Relaxed surfaces of TmAg3Cl6 (R-3)

Miller indices refer to the conventional cell with roughly a = 6.8 Å, c = 18.2 Å. A slab's termination, or an adsorbate's site, needn't be the most stable one. Unless it was free, the lattice is the bulk crystal's, which may come from another functional.

A (0001) slab (18 Ag, 36 Cl and 6 Tm atoms), relaxed in r2SCAN with the first 34 atoms held:
60
Lattice="6.8135 0 0 0 11.8013 0 0 0 33.7725" pbc="T T F"
Cl 4.387 0.06 12.215
Cl 1.266 2.071 12.215
Cl 4.567 3.769 12.215
Cl 0.981 5.961 12.215
Cl 4.672 7.972 12.215
Cl 1.161 9.67 12.215
Ag 0 3.934 13.808
Ag 3.407 9.834 13.808
Cl 5.833 1.906 15.4
Cl 2.246 4.098 15.4
Cl 5.548 5.797 15.4
Cl 2.426 7.807 15.4
Cl 5.653 9.999 15.4
Cl 2.141 11.697 15.4
Ag 3.407 1.967 16.528
Ag 0 7.868 16.528
Tm 0 0 16.886
Tm 3.407 5.901 16.886
Ag 0 3.934 17.244
Ag 3.407 9.834 17.244
Cl 4.672 0.104 18.373
Cl 1.161 1.802 18.373
Cl 4.387 3.994 18.373
Cl 1.266 6.005 18.373
Cl 4.567 7.703 18.373
Cl 0.981 9.895 18.373
Ag 3.407 1.967 19.965
Ag 0 7.868 19.965
Cl 5.653 2.131 21.558
Cl 2.141 3.83 21.558
Cl 5.833 5.84 21.558
Cl 2.246 8.032 21.558
Cl 5.548 9.73 21.558
Cl 2.426 11.741 21.558
Cl 2.516 0.098 9.205
Cl 5.529 2.067 9.155
Cl 2.356 3.82 9.224
Cl 5.55 6.122 9.186
Cl 2.075 7.713 9.213
Cl 5.823 9.702 9.166
Ag 0.079 0.075 9.912
Ag 6.796 4.117 10.297
Ag 3.431 9.651 10.286
Tm 3.44 2.03 10.651
Tm 6.775 7.806 10.65
Ag 3.371 5.872 10.807
Ag 6.811 11.795 12.92
Ag 0.003 0.006 20.853
Ag 3.442 5.929 22.965
Tm 0.038 3.996 23.122
Tm 3.373 9.771 23.121
Ag 3.383 2.15 23.486
Ag 0.017 7.685 23.476
Ag 6.735 11.726 23.86
Cl 4.458 7.981 24.548
Cl 0.99 2.1 24.607
Cl 4.739 4.088 24.559
Cl 1.264 5.68 24.586
Cl 1.285 9.734 24.618
Cl 4.298 11.703 24.567

A (0001) slab (9 Ag, 18 Cl and 3 Tm atoms), relaxed in r2SCAN with the first 14 atoms held:
30
Lattice="6.8135 0 0 -3.4067 5.9007 0 0 0 32.18" pbc="T T F"
Ag 3.407 1.967 12.215
Cl -1.161 2.131 13.808
Cl 2.141 3.83 13.808
Cl -0.981 5.84 13.808
Ag 0 0 14.936
Tm 0 3.934 15.294
Ag 3.407 1.967 15.652
Cl 0.981 2.027 16.78
Cl -2.141 4.038 16.78
Cl 1.161 5.736 16.78
Ag 0 0 18.373
Cl 2.246 0.165 19.965
Cl 5.548 1.863 19.965
Cl 2.426 3.873 19.965
Cl -0.983 1.882 7.94
Cl 2.268 4.108 7.94
Cl -1.285 5.811 7.94
Ag 3.407 1.967 8.832
Tm 0 0 9.381
Ag 0 3.934 9.394
Cl 4.673 0.004 10.943
Cl 1.074 1.851 10.943
Cl 4.473 4.045 10.943
Ag 0 3.934 18.734
Tm 3.407 1.967 21.541
Ag 0 3.934 21.718
Ag 0 0 21.901
Cl 4.42 0.116 22.989
Cl 1.297 2.014 22.989
Cl 4.502 3.77 22.989

A (10-14) slab (9 Ag, 18 Cl and 3 Tm atoms), relaxed in r2SCAN with the first 10 atoms held:
30
Lattice="6.8135 0 0 0 9.9906 0 0 0 27.1359" pbc="T T F"
Cl 5.653 0.503 12.212
Cl 1.266 5.481 12.333
Ag 0 2.877 12.637
Cl 2.426 2.229 13.563
Tm 3.407 4.647 13.568
Cl 4.387 7.064 13.573
Ag 3.407 9.642 13.568
Ag 0 6.416 14.498
Cl 5.548 3.813 14.803
Cl 1.161 8.79 14.923
Cl 1.415 9.721 7.664
Cl 5.068 1.431 8.58
Ag 3.484 9.269 8.969
Cl 5.635 7.935 9.386
Tm 0.156 0.203 9.797
Cl 1.251 2.501 10.199
Ag 3.618 1.644 10.751
Cl 4.603 4.208 11.317
Cl 2.004 9.016 11.269
Ag 5.885 6.577 11.427
Ag 0.929 2.716 15.708
Cl 2.21 5.085 15.819
Cl 4.809 0.277 15.867
Ag 3.195 7.649 16.384
Cl 5.562 6.792 16.937
Tm 6.658 9.09 17.339
Cl 1.178 1.358 17.75
Ag 3.329 0.024 18.167
Cl 1.746 7.862 18.556
Cl 5.398 9.563 19.472

A (01-15) slab (12 Ag, 24 Cl and 4 Tm atoms), relaxed in r2SCAN with the first 17 atoms held:
40
Lattice="6.8135 0 0 3.4067 11.603 0 0 0 29.2369" pbc="T T F"
Cl 5.548 3.925 11.848
Cl 7.794 8.976 12.193
Cl 2.246 2.485 12.75
Tm 3.407 4.802 13.053
Cl 4.567 7.118 13.356
Cl 5.833 0.628 13.913
Cl 8.079 5.679 14.257
Ag 6.813 3.325 14.4
Ag 6.813 8.103 14.618
Ag 3.407 1.278 14.837
Cl 5.548 10.527 14.98
Cl 4.387 3.975 15.324
Cl 9.06 9.087 15.881
Tm 3.407 11.404 16.184
Cl 1.161 2.117 16.487
Cl 5.833 7.229 17.044
Cl 4.672 0.677 17.389
Cl 5.473 11.006 7.957
Cl 8.527 8.8 8.544
Ag 3.247 10.841 9.026
Cl 5.386 7.682 9.684
Tm 6.692 9.955 9.923
Cl 4.71 0.557 10.138
Cl 2.406 5.584 10.842
Ag 3.165 8.36 10.867
Ag 6.784 6.291 11.305
Ag 6.814 1.405 11.484
Cl 4.745 10.713 11.515
Ag 3.443 6.737 15.894
Ag 6.816 9.923 17.594
Ag 3.417 3.041 17.679
Cl 2.048 5.403 17.795
Cl 4.432 10.684 18.451
Ag 3.713 8.12 18.616
Cl 5.412 4.116 19.117
Tm 6.903 6.251 19.365
Cl 8.132 8.547 19.462
Ag 3.508 5.454 20.263
Cl 5.1 7.426 20.784
Cl 8.105 5.252 21.351

A (01-12) slab (9 Ag, 18 Cl and 3 Tm atoms), relaxed in r2SCAN with the first 14 atoms held:
30
Lattice="6.8135 0 0 0 7.3068 0 0 0 30.0584" pbc="T T F"
Ag 3.407 0.196 11.907
Cl 0.981 1.179 12.463
Cl 2.426 4.857 12.623
Ag 0 5.841 13.179
Cl 4.567 -0.001 14.311
Cl 5.548 3.775 14.317
Ag 0 1.43 15.029
Tm 3.407 5.083 15.029
Cl 2.246 2.861 15.748
Cl 1.266 6.392 15.742
Ag 0 4.326 16.879
Cl 4.387 5.31 17.436
Cl 5.833 1.681 17.595
Ag 3.407 2.664 18.152
Cl 5.632 0.841 7.745
Ag 3.438 1.495 8.693
Cl 1.403 2.966 9.133
Cl 1.983 6.657 9.356
Tm 0.004 0.932 10.003
Ag 3.394 4.44 10.158
Cl 5.537 6.064 10.788
Cl 4.853 2.357 11.012
Cl 1.96 0.503 19.046
Cl 1.277 4.103 19.27
Ag 3.419 5.727 19.901
Tm 6.809 1.928 20.056
Cl 4.83 3.51 20.703
Cl 5.41 7.2 20.925
Ag 3.375 1.365 21.365
Cl 1.182 2.019 22.313
